Relaxed point defects in NaGaTe2 (I-42d)

Each is one defect in a periodic cell, named by the atoms that it adds and removes. Nearby atoms may have rearranged, and its site needn't be the most stable one. Unless it was free, the lattice is the bulk crystal's, which may come from another functional.

One Ga vacancy (Ga15Na16Te32, net moment 1 μB), relaxed in r2SCAN+rVV10:
63
Lattice="-14.3536 0 0 -14.3536 -14.3536 0 7.1768 7.1768 10.2112" pbc="T T T"
Ga -17.697 -3.744 0.048
Na -14.503 -7.051 0.63
Na -7.317 -7.117 0.651
Te -26.688 -12.643 0.962
Te -19.211 -12.815 1.213
Te -9.522 -1.655 1.165
Te -19.1 -5.53 1.403
Te -16.307 -1.955 1.371
Te -16.422 -9.373 1.521
Te -9.565 -9.078 1.463
Na -7.134 -3.558 1.525
Te -12.149 -5.174 1.602
Na -21.234 -10.676 2.13
Ga -10.88 0.179 2.543
Ga -3.598 -0.32 2.649
Ga -17.825 -7.468 2.651
Ga -10.739 -7.089 2.727
Na -14.139 -11.186 3.188
Te -8.785 1.489 3.389
Te -5.636 -1.687 3.52
Te -15.932 -5.918 3.604
Te -8.615 -5.8 3.598
Na -14.352 -3.143 3.559
Te -19.634 -8.75 4.018
Te -12.408 -8.458 4.224
Na -10.545 -3.393 4.155
Te -12.421 -0.794 4.37
Na -18.167 -3.962 4.531
Te -2.03 0.577 4.589
Ga -7.271 -0.116 4.828
Na -24.712 -10.722 4.927
Ga -21.387 -7.186 5.189
Ga -14.293 -6.99 5.293
Te -5.825 1.72 6.026
Te 1.439 2.134 5.961
Na -3.527 3.818 5.982
Te -1.85 -1.836 6.137
Te -12.87 -4.922 6.163
Te -8.7 -1.836 6.164
Te -22.877 -8.877 6.569
Te -5.665 -5.416 6.551
Te -15.623 -8.556 6.936
Na -11.063 -7.225 7.342
Na -11.037 -0.037 7.283
Ga -7.225 -3.514 7.532
Ga -7.229 3.346 7.487
Ga -14.249 -3.211 7.585
Na -3.746 0.085 7.653
Ga 0.136 3.646 7.661
Na -18.093 -7.054 8.54
Te -9.12 -4.984 8.614
Te -16.3 -4.557 8.552
Te -5.32 4.699 8.695
Te -8.975 1.929 8.795
Te -5.658 -1.985 9
Te -1.654 2.137 8.977
Te -12.627 -2.018 9.248
Te 1.908 4.885 9.172
Na -7.401 -7.396 9.551
Na -14.482 -7.018 9.915
Ga -3.809 -3.437 10.112
Ga -10.733 -3.717 10.201
Ga -3.558 3.513 10.207
